Relaxed crystal structures

SrO3 (Aea2), relaxed in HSE06:
{"group": "Aea2", "cell": {"a": 6.048, "b": 6.406, "c": 5.955}, "sites": [["Sr", "4a", 0, 0, 0], ["O", "4a", 0, 0, 0.4725], ["O", "8b", 0.1237, 0.1366, 0.6135]]}
